Relaxed point defects in V2O5 (Pnma)

Each is one defect in a periodic cell, named by the atoms that it adds and removes. Nearby atoms may have rearranged, and its site needn't be the most stable one. Unless it was free, the lattice is the bulk crystal's, which may come from another functional.

One interstitial C atom (CO60V24, atomic moments summing to 3.8 μB), loosely relaxed in HSE06:
85
Lattice="0 0 9.8471 9.8957 0 0 0 10.6649 0" pbc="T T T"
V 3.557 0.892 0.067
O 4.107 2.636 0.342
V 3.686 4.454 0.257
V 3.689 7.986 0.256
O 4.113 9.809 0.331
O 0.632 6.226 0.418
O 0.61 2.675 0.503
O 4.278 6.22 0.485
O 0.608 9.776 0.495
V 0.682 7.994 1.048
V 0.719 0.892 1.076
O 6.836 2.005 1.081
V 0.683 4.46 1.054
O 6.826 10.426 1.079
O 7.038 6.218 1.239
O 2.409 0.885 1.465
O 2.392 4.473 1.475
O 2.392 7.985 1.471
C 6.617 0.885 1.807
O 5.322 0.888 2.423
O 9.809 4.517 2.426
O 9.807 7.941 2.42
O 9.885 0.886 2.495
O 4.903 4.374 2.542
O 4.902 8.056 2.542
O 7.387 0.877 2.967
O 7.358 4.481 3.54
O 7.356 7.964 3.545
O 2.105 2.666 3.772
O 2.154 6.221 3.816
O 2.109 9.777 3.778
V 5.65 4.448 3.929
V 5.648 7.988 3.931
V 5.817 0.885 4.148
V 8.782 0.885 4.399
O 9.284 2.74 4.422
O 9.287 9.697 4.424
O 5.548 6.219 4.531
O 5.613 2.728 4.614
O 9.262 6.221 4.575
O 5.609 9.707 4.614
V 8.702 4.445 4.733
V 8.701 7.993 4.737
V 1.246 2.677 5.085
V 1.279 6.22 5.122
V 1.247 9.764 5.088
O 0.644 0.888 5.252
O 7.418 0.883 5.348
O 0.769 4.44 5.326
O 0.772 8 5.331
O 4.285 4.454 5.394
O 4.284 7.984 5.399
O 4.496 0.886 5.55
V 4.235 6.218 6.016
V 4.306 2.714 6.053
O 7.892 4.398 6.079
O 7.896 8.038 6.085
V 4.304 9.725 6.056
O 2.603 2.605 6.323
O 2.603 9.841 6.328
O 2.529 6.214 6.402
O 0.087 2.651 7.4
O 4.993 6.214 7.4
O 9.887 6.219 7.405
O 0.083 9.806 7.396
O 5.039 2.851 7.475
O 5.04 9.595 7.478
O 7.555 2.637 8.455
O 7.449 6.219 8.523
O 7.551 9.823 8.451
O 2.543 0.893 8.712
V 9.238 2.659 8.796
O 2.859 4.542 8.771
V 9.192 6.224 8.816
O 2.864 7.897 8.769
V 9.234 9.794 8.791
O 5.354 0.895 9.086
O 9.349 0.893 9.419
V 5.987 2.614 9.405
O 9.296 4.446 9.407
O 9.296 8.005 9.398
V 5.983 9.83 9.404
O 5.652 4.41 9.617
O 5.654 8.029 9.62
V 6.182 6.221 9.775
